Relaxed point defects in WS4B2 (P-6)

Each is one defect in a periodic cell, named by the atoms that it adds and removes. Nearby atoms may have rearranged, and its site needn't be the most stable one. Unless it was free, the lattice is the bulk crystal's, which may come from another functional.

W in place of one S atom (B42S83W22, charge +1, atomic moments summing to 0.9 μB), loosely relaxed in r2SCAN+rVV10:
147
Lattice="0 0 13.6322 12.291 7.0962 0 0 14.1924 0" pbc="T T T"
W 2.313 2.054 0.034
W 1.602 5.08 0.041
W 12.261 7.125 0.041
W 1.164 8.12 0.021
W 5.829 12.187 0.038
W 2.902 13.198 0.049
W 8.186 14.217 0.013
W 10.513 16.208 0.036
W 4.628 4.092 0.076
W 7.005 6.096 0.083
W 4.062 7.096 0.065
W 9.372 8.14 0.051
W 6.412 9.127 0.055
W 3.491 10.153 0.052
W 0.559 11.17 0.055
W 5.248 15.234 0.055
W 7.583 17.257 0.069
W 9.93 19.278 0.076
S 0.548 1.772 1.594
S 2.803 3.755 1.634
S 2.266 6.742 1.632
S 7.617 7.807 1.646
S 4.649 8.795 1.648
S 1.729 9.814 1.627
S 7.003 10.831 1.606
S 4.079 11.849 1.637
S 9.385 12.812 1.627
S 1.143 12.874 1.638
S 6.442 13.873 1.623
S 11.72 14.759 1.586
S 3.488 14.891 1.627
S 8.767 15.881 1.631
S 5.813 16.925 1.649
S 11.098 17.891 1.638
S 8.178 4.745 1.668
S 5.232 5.767 1.668
S 10.531 6.79 1.651
S 9.99 9.938 1.666
W 11.655 11.854 1.948
S 0.618 3.035 5.083
S 3.552 4.043 5.091
S 6.467 5.054 5.088
S 1.2 6.066 5.086
S 9.386 6.064 5.084
S 4.125 7.084 5.083
S 7.04 8.095 5.094
S 1.785 9.107 5.093
S 9.974 9.093 5.079
S 4.707 10.127 5.086
S 7.638 11.138 5.077
S 10.595 12.14 5.055
S 2.371 12.151 5.087
S 5.29 13.163 5.082
S 0.029 14.178 5.077
S 8.219 14.179 5.062
S 2.951 15.193 5.094
S 11.148 15.208 5.076
S 5.879 16.2 5.093
S 8.804 17.228 5.08
S 11.74 18.242 5.092
B 2.379 2.691 5.92
B 5.302 3.701 5.928
B 0.045 4.715 5.921
B 2.963 5.731 5.921
B 5.873 6.74 5.926
B 8.795 7.747 5.92
B 0.61 7.762 5.917
B 3.54 8.77 5.926
B 11.733 8.765 5.911
B 6.459 9.784 5.921
B 1.2 10.801 5.926
B 9.389 10.783 5.892
B 4.122 11.812 5.925
B 7.048 12.828 5.911
B 1.78 13.838 5.924
B 9.975 13.854 5.884
B 4.708 14.85 5.925
B 7.637 15.871 5.914
B 10.557 16.895 5.917
B 8.217 18.91 5.925
B 11.144 19.927 5.921
B 2.367 2.692 7.647
B 0.028 4.716 7.645
B 2.953 5.732 7.65
B 0.609 7.755 7.643
B 8.8 7.754 7.645
B 11.734 8.771 7.64
B 6.463 9.788 7.646
B 9.399 10.801 7.624
B 7.05 12.828 7.638
B 9.977 13.833 7.619
B 7.638 15.867 7.641
B 10.558 16.887 7.642
B 11.144 19.926 7.649
B 5.299 3.701 7.653
B 5.874 6.742 7.654
B 3.539 8.77 7.653
B 1.199 10.799 7.652
B 4.122 11.813 7.651
B 1.779 13.839 7.651
B 4.707 14.85 7.651
B 8.218 18.909 7.651
S 0.611 3.029 8.479
S 3.542 4.042 8.482
S 6.467 5.054 8.492
S 1.194 6.067 8.481
S 9.389 6.069 8.487
S 4.122 7.082 8.492
S 7.047 8.101 8.481
S 1.78 9.105 8.483
S 9.978 9.111 8.462
S 4.71 10.127 8.489
S 7.647 11.141 8.465
S 2.37 12.152 8.49
S 10.563 12.152 8.462
S 5.298 13.162 8.485
S 0.024 14.182 8.485
S 8.228 14.176 8.467
S 2.95 15.195 8.481
S 11.139 15.189 8.46
S 5.884 16.199 8.483
S 8.806 17.22 8.483
S 11.734 18.235 8.481
S 0.593 1.68 12.037
S 9.894 9.799 12.032
S 12.25 11.839 11.95
S 9.276 12.851 11.986
S 11.717 14.941 12.009
S 2.876 3.76 12.112
S 8.172 4.755 12.123
S 5.247 5.762 12.123
S 2.314 6.754 12.094
S 10.506 6.773 12.104
S 7.602 7.773 12.119
S 4.651 8.781 12.102
S 1.741 9.837 12.092
S 6.963 10.808 12.073
S 4.069 11.846 12.089
S 1.143 12.86 12.098
S 6.412 13.89 12.085
S 3.502 14.888 12.097
S 8.751 15.917 12.087
S 5.816 16.941 12.12
S 11.087 17.931 12.113
W 11.07 13.188 13.494
W 11.674 10.178 13.56
W 8.746 11.165 13.618

W in place of one S atom (B42S83W22, charge -1, atomic moments summing to 2.6 μB), relaxed in r2SCAN+rVV10:
147
Lattice="0 0 13.6322 12.291 7.0962 0 0 14.1924 0" pbc="T T T"
W 2.342 2.003 0.007
W 4.665 4.03 0.035
W 4.082 7.067 0.031
W 1.173 8.082 0.01
W 9.376 8.102 0.032
W 6.435 9.094 0.043
W 3.514 10.116 0.04
W 0.584 11.135 0.042
W 8.783 11.132 0.011
W 5.855 12.14 0.041
W 2.928 13.154 0.039
W 0.004 14.185 0.028
W 8.205 14.157 0.032
W 5.278 15.179 0.043
W 10.543 16.179 0.035
W 7.021 6.057 0.054
W 7.612 17.207 0.054
W 9.952 19.241 0.053
S 0.578 1.744 1.596
S 2.836 3.711 1.597
S 5.246 5.72 1.63
S 2.28 6.684 1.599
S 10.547 6.755 1.627
S 7.63 7.757 1.627
S 4.671 8.747 1.628
S 1.751 9.768 1.612
S 10.017 9.845 1.597
S 7.036 10.786 1.615
S 4.098 11.804 1.632
S 1.164 12.837 1.626
S 9.435 12.788 1.602
S 6.458 13.826 1.631
S 11.734 14.758 1.598
S 3.51 14.854 1.612
S 8.792 15.839 1.631
S 5.837 16.881 1.629
S 11.121 17.866 1.627
S 8.196 18.899 1.644
W 0.007 4.684 2.037
S 0.578 3.078 5.102
S 3.52 4.075 5.104
S 6.44 5.086 5.105
S 1.156 6.092 5.106
S 9.357 6.098 5.104
S 4.093 7.115 5.097
S 12.289 7.115 5.095
S 7.013 8.131 5.112
S 1.753 9.139 5.111
S 9.94 9.133 5.105
S 4.678 10.16 5.106
S 7.609 11.173 5.11
S 2.342 12.183 5.106
S 10.547 12.179 5.106
S 5.262 13.195 5.106
S 8.191 14.21 5.097
S 2.92 15.227 5.108
S 11.112 15.235 5.105
S 5.852 16.232 5.114
S 8.775 17.257 5.105
S 11.708 18.272 5.112
B 2.344 2.726 5.934
B 5.273 3.733 5.944
B 8.189 4.748 5.946
B 2.928 5.762 5.934
B 5.845 6.773 5.942
B 0.573 7.795 5.938
B 8.768 7.783 5.943
B 3.51 8.802 5.943
B 11.697 8.798 5.93
B 6.431 9.82 5.945
B 1.169 10.833 5.946
B 9.359 10.823 5.937
B 4.093 11.845 5.947
B 7.019 12.862 5.943
B 1.749 13.871 5.941
B 9.942 13.879 5.933
B 4.677 14.883 5.945
B 7.609 15.899 5.943
B 10.528 16.923 5.944
B 11.114 19.959 5.941
B 12.286 11.846 5.96
B 2.333 2.727 7.662
B 5.267 3.734 7.668
B 8.189 4.749 7.671
B 2.92 5.765 7.663
B 5.845 6.774 7.669
B 0.578 7.786 7.665
B 8.771 7.786 7.668
B 3.509 8.802 7.669
B 11.705 8.804 7.66
B 6.432 9.821 7.67
B 1.17 10.831 7.67
B 9.365 10.831 7.664
B 4.093 11.845 7.672
B 12.286 11.845 7.679
B 7.019 12.862 7.669
B 1.749 13.872 7.668
B 9.944 13.87 7.663
B 4.675 14.883 7.67
B 7.608 15.898 7.669
B 10.529 16.919 7.668
B 11.115 19.959 7.668
S 0.582 3.06 8.505
S 3.51 4.077 8.494
S 6.437 5.087 8.509
S 1.167 6.101 8.506
S 9.36 6.1 8.508
S 4.093 7.113 8.507
S 12.287 7.118 8.504
S 7.016 8.131 8.502
S 1.751 9.136 8.5
S 9.949 9.138 8.493
S 4.678 10.158 8.51
S 7.612 11.172 8.5
S 2.34 12.185 8.509
S 10.532 12.184 8.506
S 5.263 13.196 8.51
S 8.193 14.211 8.507
S 2.918 15.23 8.498
S 11.113 15.226 8.495
S 5.85 16.234 8.502
S 8.776 17.254 8.509
S 11.707 18.27 8.502
S 0.603 1.649 12.035
S 2.941 3.675 12.044
S 0 4.708 11.996
S 2.35 6.754 12.04
S 9.929 9.776 12.044
S 9.346 12.815 12.042
S 11.716 14.86 12.049
S 5.269 5.72 12.089
S 10.535 6.733 12.086
S 7.613 7.738 12.096
S 4.683 8.756 12.086
S 1.759 9.796 12.081
S 7.006 10.779 12.081
S 4.099 11.803 12.084
S 1.168 12.821 12.084
S 6.445 13.83 12.085
S 3.533 14.831 12.077
S 8.779 15.858 12.089
S 5.859 16.878 12.097
S 11.113 17.885 12.096
S 8.194 18.898 12.101
W 1.724 5.035 13.601
W 11.719 10.142 13.598
W 11.143 13.126 13.607

W in place of one S atom (B42S83W22, charge -3, atomic moments summing to 1 μB), loosely relaxed in r2SCAN+rVV10:
147
Lattice="0 0 13.6322 12.291 7.0962 0 0 14.1924 0" pbc="T T T"
W 1.683 5.098 0.045
W 6.944 6.1 0.025
W 4.037 7.129 0.03
W 1.102 8.133 0.029
W 9.304 8.139 0.03
W 6.363 9.15 0.028
W 8.698 11.174 0.031
W 11.043 13.205 0.027
W 8.139 14.223 0.045
W 10.472 16.238 0.027
W 7.557 17.258 0.044
W 9.883 19.285 0.032
W 2.32 1.986 0.116
W 4.607 4.085 0.06
W 12.228 7.11 0.069
W 3.447 10.144 0.05
W 11.63 10.171 0.051
W 0.511 11.181 0.052
W 5.777 12.207 0.067
W 2.846 13.281 0.1
W 5.123 15.226 0.105
S 8.125 4.765 1.623
S 5.2 5.786 1.632
S 2.279 6.795 1.625
S 10.455 6.784 1.632
S 7.541 7.791 1.604
S 4.626 8.802 1.636
S 1.68 9.822 1.626
S 9.865 9.835 1.624
S 6.949 10.834 1.626
S 12.215 11.868 1.628
S 9.293 12.858 1.63
S 11.642 14.891 1.614
S 8.727 15.91 1.629
S 11.037 17.925 1.629
S 0.499 1.717 1.671
S 2.847 3.757 1.653
S 4.015 11.848 1.654
S 1.081 12.863 1.679
S 6.386 13.891 1.659
S 5.79 16.942 1.65
S 3.408 14.932 1.893
W 2.986 15.183 4.52
S 0.62 3.037 5.088
S 3.568 4.051 5.093
S 6.49 5.048 5.095
S 1.217 6.057 5.097
S 9.397 6.056 5.1
S 4.155 7.089 5.096
S 7.071 8.091 5.114
S 1.812 9.082 5.108
S 10.002 9.092 5.106
S 4.74 10.12 5.099
S 7.683 11.118 5.107
S 2.396 12.129 5.082
S 10.577 12.151 5.099
S 5.349 13.141 5.079
S 0.034 14.163 5.084
S 8.255 14.176 5.09
S 11.174 15.19 5.113
S 5.94 16.198 5.09
S 8.856 17.227 5.099
S 11.776 18.228 5.101
B 4.727 14.845 5.836
B 2.391 2.657 5.854
B 5.317 3.686 5.91
B 0.034 4.707 5.924
B 2.991 5.732 5.919
B 5.901 6.733 5.934
B 0.642 7.739 5.936
B 8.827 7.747 5.938
B 3.574 8.766 5.934
B 11.766 8.758 5.913
B 6.489 9.782 5.936
B 1.245 10.78 5.921
B 9.422 10.782 5.936
B 4.152 11.818 5.909
B 7.084 12.804 5.919
B 9.992 13.834 5.934
B 1.82 13.855 5.852
B 7.684 15.88 5.921
B 10.602 16.892 5.936
B 8.238 18.905 5.935
B 11.157 19.925 5.92
B 2.395 2.668 7.577
B 5.32 3.689 7.635
B 0.048 4.701 7.647
B 2.984 5.719 7.645
B 11.765 8.761 7.638
B 1.239 10.794 7.644
B 4.151 11.815 7.633
B 7.073 12.819 7.643
B 1.817 13.847 7.576
B 4.718 14.85 7.566
B 7.664 15.868 7.644
B 11.174 19.926 7.645
B 5.901 6.732 7.661
B 0.642 7.743 7.661
B 8.829 7.749 7.663
B 3.571 8.764 7.661
B 6.487 9.784 7.661
B 9.42 10.787 7.661
B 9.995 13.832 7.66
B 10.595 16.886 7.66
B 8.242 18.904 7.66
S 2.981 15.188 8.436
S 0.646 3.014 8.466
S 3.567 4.024 8.458
S 6.489 5.043 8.493
S 1.225 6.052 8.49
S 9.418 6.061 8.497
S 4.15 7.073 8.499
S 7.071 8.091 8.492
S 1.815 9.1 8.491
S 10.009 9.095 8.489
S 4.735 10.129 8.492
S 7.666 11.134 8.491
S 10.59 12.142 8.498
S 2.401 12.159 8.462
S 5.316 13.168 8.458
S 0.066 14.175 8.468
S 8.242 14.175 8.491
S 11.172 15.189 8.489
S 5.9 16.19 8.455
S 8.835 17.219 8.495
S 11.774 18.237 8.484
S 0.545 1.707 12.123
S 2.849 3.705 12.12
S 8.124 4.751 12.069
S 5.185 5.755 12.071
S 2.277 6.777 12.071
S 10.493 6.79 12.084
S 7.544 7.795 12.073
S 4.611 8.819 12.064
S 1.687 9.846 12.09
S 9.888 9.835 12.076
S 6.928 10.864 12.085
S 12.228 11.847 12.084
S 4 11.883 12.13
S 1.123 12.883 12.113
S 9.279 12.867 12.066
S 6.34 13.913 12.129
S 3.438 14.897 12.076
S 11.644 14.892 12.065
S 8.708 15.907 12.076
S 5.76 16.891 12.128
S 11.06 17.938 12.072

B in place of one W atom (B43S84W20, charge +1), loosely relaxed in r2SCAN+rVV10:
147
Lattice="0 0 13.6322 12.291 7.0962 0 0 14.1924 0" pbc="T T T"
W 6.467 9.123 0.023
W 9.314 8.116 0.09
W 8.73 11.135 0.091
B 11.488 10.103 1.003
S 0.505 1.706 1.509
S 2.842 3.703 1.456
S 5.229 5.72 1.543
S 2.31 6.737 1.531
S 1.742 9.804 1.548
S 12.225 11.793 1.513
S 1.168 12.836 1.548
S 3.475 14.881 1.517
S 11.703 14.885 1.544
S 8.759 15.889 1.542
S 5.814 16.913 1.528
S 11.098 17.912 1.541
S 8.176 4.724 1.555
S 10.543 6.751 1.566
S 7.57 7.73 1.64
S 4.663 8.774 1.57
S 6.968 10.83 1.639
S 4.081 11.837 1.558
S 9.364 12.865 1.564
S 6.425 13.871 1.551
S 9.826 9.794 1.875
S 0.003 0 5.127
S 0.584 3.037 5.126
S 3.519 4.054 5.113
S 6.447 5.068 5.114
S 1.171 6.076 5.114
S 9.367 6.084 5.13
S 4.104 7.094 5.113
S 7.03 8.111 5.141
S 1.761 9.116 5.12
S 4.69 10.136 5.119
S 7.622 11.147 5.138
S 2.348 12.162 5.116
S 10.54 12.156 5.127
S 5.272 13.172 5.115
S 8.199 14.187 5.115
S 2.926 15.204 5.12
S 11.12 15.204 5.119
S 5.858 16.211 5.115
S 8.783 17.235 5.113
S 11.714 18.25 5.123
S 9.958 9.111 5.167
B 2.343 2.702 5.95
B 5.274 3.713 5.944
B 2.929 5.743 5.947
B 0.586 7.764 5.949
B 4.683 14.861 5.948
B 7.614 15.877 5.948
B 10.537 16.896 5.949
B 0.004 4.727 5.959
B 5.854 6.753 5.957
B 8.781 7.765 5.984
B 3.518 8.781 5.951
B 11.714 8.78 5.981
B 6.44 9.799 5.966
B 1.178 10.809 5.95
B 9.373 10.809 5.977
B 4.101 11.823 5.952
B 7.027 12.839 5.956
B 1.757 13.849 5.955
B 9.951 13.849 5.953
B 8.197 18.92 5.955
B 11.124 19.937 5.96
B 2.344 2.704 7.676
B 5.275 3.712 7.67
B 0.005 4.728 7.686
B 2.93 5.744 7.675
B 5.853 6.752 7.685
B 0.586 7.765 7.675
B 8.781 7.766 7.71
B 3.517 8.78 7.679
B 11.715 8.782 7.708
B 6.438 9.8 7.692
B 1.178 10.808 7.676
B 9.372 10.812 7.703
B 4.1 11.823 7.678
B 7.025 12.842 7.685
B 1.758 13.849 7.684
B 9.951 13.85 7.681
B 4.682 14.862 7.674
B 7.614 15.877 7.676
B 10.537 16.896 7.675
B 8.197 18.919 7.682
B 11.125 19.936 7.689
S 0.597 3.046 8.526
S 3.524 4.055 8.499
S 6.444 5.061 8.514
S 1.175 6.08 8.516
S 9.368 6.072 8.53
S 4.1 7.092 8.517
S 7.018 8.108 8.526
S 1.759 9.115 8.505
S 9.955 9.122 8.548
S 4.682 10.137 8.519
S 7.612 11.155 8.522
S 2.35 12.159 8.515
S 10.545 12.168 8.525
S 5.267 13.176 8.514
S 0.008 14.185 8.532
S 8.198 14.191 8.518
S 2.928 15.207 8.506
S 11.121 15.207 8.504
S 5.857 16.212 8.501
S 8.784 17.232 8.514
S 11.717 18.244 8.507
S 2.888 3.714 11.947
S 0.604 1.624 11.967
S 8.178 4.749 12.004
S 5.267 5.768 11.997
S 2.359 6.807 11.972
S 10.502 6.83 12.045
S 4.718 8.796 12.038
S 1.762 9.815 12.011
S 4.115 11.809 12.009
S 12.288 11.899 11.971
S 1.17 12.811 11.978
S 9.358 12.774 12.042
S 6.438 13.84 12.006
S 3.535 14.834 11.974
S 11.701 14.908 11.98
S 8.763 15.881 11.997
S 5.839 16.903 11.991
S 11.097 17.926 12.005
S 7.663 7.823 12.059
S 7.087 10.78 12.061
S 10.724 9.953 12.91
W 2.312 1.99 13.503
W 1.715 5.104 13.506
W 4.641 4.055 13.557
W 7.009 6.088 13.609
W 4.087 7.095 13.593
W 1.165 8.121 13.581
W 3.51 10.139 13.606
W 0.57 11.154 13.589
W 5.853 12.161 13.612
W 2.919 13.167 13.578
W 11.119 13.228 13.561
W 0.012 14.152 13.563
W 8.187 14.19 13.589
W 5.256 15.206 13.581
W 10.524 16.225 13.584
W 7.588 17.239 13.585
W 9.931 19.279 13.592

B in place of one W atom (B43S84W20, charge -1), loosely relaxed in r2SCAN+rVV10:
147
Lattice="0 0 13.6322 12.291 7.0962 0 0 14.1924 0" pbc="T T T"
W 1.741 5.037 0.024
W 2.367 1.953 0.11
W 11.648 10.103 0.115
B 0.063 0.172 0.969
S 11.148 17.997 1.442
S 8.233 4.762 1.523
S 10.588 6.82 1.507
S 1.744 9.848 1.526
S 1.173 12.92 1.507
S 11.711 14.911 1.543
S 8.816 15.921 1.53
S 2.94 3.716 1.623
S 5.268 5.746 1.564
S 2.336 6.77 1.575
S 7.587 7.76 1.574
S 4.671 8.785 1.564
S 9.889 9.831 1.62
S 7.016 10.82 1.56
S 4.118 11.813 1.577
S 12.278 11.853 1.631
S 9.37 12.875 1.566
S 6.475 13.871 1.556
S 3.594 14.846 1.616
S 5.887 16.922 1.555
S 0.611 1.739 1.878
S 0 0.002 5.109
S 0.586 3.052 5.13
S 3.516 4.059 5.126
S 6.441 5.068 5.107
S 1.169 6.079 5.116
S 9.363 6.083 5.105
S 4.097 7.095 5.106
S 7.021 8.114 5.115
S 1.757 9.118 5.107
S 9.953 9.12 5.121
S 4.683 10.141 5.104
S 7.616 11.155 5.114
S 2.345 12.167 5.101
S 10.541 12.164 5.115
S 5.266 13.179 5.105
S 8.196 14.194 5.104
S 2.921 15.213 5.12
S 11.117 15.207 5.112
S 5.852 16.217 5.115
S 8.778 17.238 5.103
S 11.709 18.251 5.106
B 8.193 4.732 5.943
B 5.85 6.757 5.944
B 0.583 7.769 5.944
B 8.777 7.768 5.948
B 3.514 8.785 5.94
B 6.436 9.804 5.944
B 1.174 10.813 5.936
B 4.096 11.828 5.94
B 7.023 12.844 5.943
B 1.753 13.852 5.946
B 9.947 13.853 5.946
B 4.678 14.866 5.946
B 7.61 15.881 5.943
B 10.533 16.9 5.939
B 11.118 19.94 5.943
B 2.339 2.708 5.96
B 5.271 3.717 5.951
B -0.001 4.733 5.964
B 2.925 5.748 5.953
B 11.708 8.785 5.954
B 9.369 10.813 5.95
B 2.34 2.706 7.684
B 5.271 3.717 7.675
B -0.001 4.732 7.688
B 8.194 4.732 7.667
B 2.925 5.748 7.679
B 5.85 6.757 7.67
B 0.582 7.77 7.669
B 8.776 7.768 7.672
B 3.513 8.785 7.667
B 11.707 8.783 7.68
B 6.436 9.804 7.668
B 1.175 10.813 7.66
B 9.368 10.812 7.674
B 4.096 11.827 7.665
B 7.022 12.844 7.669
B 1.753 13.851 7.672
B 9.946 13.853 7.672
B 4.68 14.864 7.671
B 7.611 15.882 7.669
B 10.533 16.9 7.663
B 11.119 19.94 7.67
S 0.586 3.04 8.525
S 3.519 4.059 8.513
S 6.443 5.07 8.508
S 1.169 6.085 8.517
S 9.363 6.079 8.509
S 4.098 7.1 8.511
S 7.019 8.115 8.499
S 1.756 9.121 8.494
S 9.948 9.119 8.507
S 4.682 10.142 8.504
S 7.612 11.155 8.501
S 2.345 12.161 8.504
S 10.536 12.166 8.516
S 5.266 13.176 8.506
S 0.002 14.191 8.514
S 8.194 14.194 8.509
S 2.924 15.206 8.505
S 11.116 15.213 8.498
S 5.855 16.215 8.502
S 8.781 17.239 8.503
S 11.714 18.25 8.491
S 11.133 17.947 11.947
S 8.154 4.746 11.966
S 5.23 5.732 12.018
S 2.33 6.712 12.036
S 10.478 6.815 12.001
S 7.585 7.787 12.004
S 4.681 8.772 12.019
S 1.792 9.776 11.984
S 9.991 9.813 12.045
S 7.034 10.814 12.03
S 4.135 11.825 11.996
S 1.253 12.845 12.007
S 9.387 12.848 12.023
S 6.453 13.868 12.016
S 11.732 14.846 12.004
S 3.499 14.895 12.042
S 8.787 15.895 11.989
S 5.838 16.916 12.022
S 2.85 3.624 12.088
S 0 4.624 12.087
S 0.329 0.946 12.875
W 0.64 11.186 13.504
W 9.926 19.328 13.501
W 4.659 4.051 13.623
W 7.008 6.083 13.589
W 4.085 7.087 13.613
W 1.18 8.113 13.596
W 9.312 8.181 13.61
W 6.43 9.114 13.61
W 3.523 10.14 13.595
W 8.783 11.166 13.62
W 5.86 12.167 13.606
W 3.021 13.198 13.606
W 11.136 13.178 13.622
W 8.215 14.21 13.594
W 5.286 15.218 13.613
W 10.559 16.246 13.554
W 7.622 17.254 13.58

B in place of one W atom (B43S84W20, charge -3), loosely relaxed in r2SCAN+rVV10:
147
Lattice="0 0 13.6322 12.291 7.0962 0 0 14.1924 0" pbc="T T T"
W 7.003 6.081 0.017
W 4.085 7.105 0.034
W 1.169 8.124 0.017
W 6.438 9.118 0.004
W 3.515 10.144 0.018
W 0.565 11.157 0.006
W 5.845 12.164 0.043
W 11.104 13.182 0.002
W 8.17 14.188 0.031
W 10.519 16.222 0.025
W 9.94 19.289 0.001
W 4.664 4.062 0.114
W 1.713 5.132 0.056
W 2.912 13.112 0.068
W 5.266 15.212 0.122
W 7.59 17.239 0.054
S 1.165 1.812 0.905
S 10.031 9.781 1.543
S 8.205 4.76 1.617
S 5.268 5.781 1.644
S 2.331 6.804 1.63
S 10.596 6.824 1.552
S 7.65 7.78 1.565
S 4.692 8.792 1.604
S 1.743 9.824 1.599
S 7.047 10.792 1.594
S 4.104 11.795 1.641
S 12.263 11.784 1.57
S 9.36 12.828 1.596
S 1.12 12.887 1.577
S 11.701 14.866 1.6
S 8.774 15.878 1.628
S 11.098 17.927 1.594
S 2.903 3.82 1.686
S 6.451 13.834 1.657
S 3.541 14.78 1.704
S 5.842 16.916 1.665
S 0.591 3.038 5.106
S 3.523 4.052 5.127
S 6.442 5.063 5.118
S 1.173 6.077 5.109
S 9.364 6.078 5.109
S 4.099 7.093 5.112
S 7.02 8.11 5.119
S 1.759 9.116 5.122
S 9.952 9.118 5.117
S 4.684 10.138 5.116
S 7.614 11.153 5.122
S 2.347 12.163 5.112
S 10.539 12.163 5.11
S 5.267 13.175 5.116
S 0.005 14.192 5.109
S 8.195 14.191 5.116
S 2.925 15.209 5.123
S 11.118 15.207 5.122
S 5.854 16.211 5.131
S 8.779 17.234 5.117
S 11.714 18.247 5.12
B 0.002 4.726 5.944
B 8.778 7.766 5.948
B 11.711 8.783 5.949
B 11.122 19.938 5.947
B 2.343 2.703 5.959
B 5.271 3.712 5.966
B 2.929 5.739 5.954
B 5.85 6.752 5.953
B 0.585 7.764 5.952
B 3.516 8.78 5.954
B 6.437 9.8 5.953
B 1.177 10.811 5.953
B 9.369 10.811 5.951
B 4.098 11.825 5.954
B 7.021 12.842 5.957
B 9.947 13.85 5.954
B 1.758 13.853 5.954
B 4.678 14.862 5.96
B 7.609 15.877 5.96
B 10.534 16.897 5.954
B 8.194 18.92 5.954
B 2.341 2.704 7.683
B 5.271 3.714 7.689
B 0.001 4.728 7.668
B 2.928 5.742 7.681
B 5.851 6.753 7.679
B 0.584 7.765 7.676
B 8.778 7.766 7.672
B 3.516 8.781 7.68
B 11.711 8.782 7.675
B 6.438 9.8 7.677
B 1.176 10.81 7.677
B 9.37 10.809 7.675
B 4.098 11.824 7.678
B 7.023 12.841 7.682
B 9.947 13.849 7.679
B 1.756 13.851 7.68
B 4.679 14.862 7.685
B 7.61 15.878 7.685
B 10.535 16.897 7.678
B 8.195 18.92 7.678
B 11.122 19.938 7.673
S 0.584 3.047 8.511
S 3.517 4.056 8.524
S 6.445 5.068 8.523
S 1.169 6.078 8.514
S 9.365 6.079 8.512
S 4.1 7.094 8.522
S 7.023 8.111 8.507
S 1.758 9.116 8.51
S 9.953 9.114 8.504
S 4.685 10.137 8.518
S 7.617 11.15 8.511
S 2.347 12.16 8.518
S 10.541 12.161 8.514
S 5.267 13.173 8.523
S 0.001 14.188 8.516
S 8.197 14.19 8.524
S 2.923 15.206 8.521
S 11.119 15.206 8.51
S 5.855 16.212 8.522
S 8.782 17.236 8.52
S 11.713 18.249 8.509
S 0.51 1.672 11.777
S 0.004 4.798 12.02
S 10.502 6.735 11.971
S 7.588 7.758 12.045
S 9.903 9.826 11.969
S 1.196 12.801 12.031
S 8.166 4.718 12.07
S 5.222 5.711 12.088
S 2.341 6.77 12.061
S 4.675 8.781 12.059
S 1.75 9.807 12.062
S 7.003 10.825 12.063
S 4.101 11.837 12.066
S 9.335 12.865 12.052
S 6.387 13.884 12.097
S 11.692 14.888 12.064
S 8.747 15.889 12.082
S 5.807 16.9 12.144
S 11.092 17.902 12.06
S 2.836 3.614 12.217
S 3.399 14.943 12.234
B 2.056 1.976 12.812
W 11.692 10.171 13.504
W 12.284 21.27 13.512
W 9.386 8.119 13.582
W 8.783 11.141 13.624
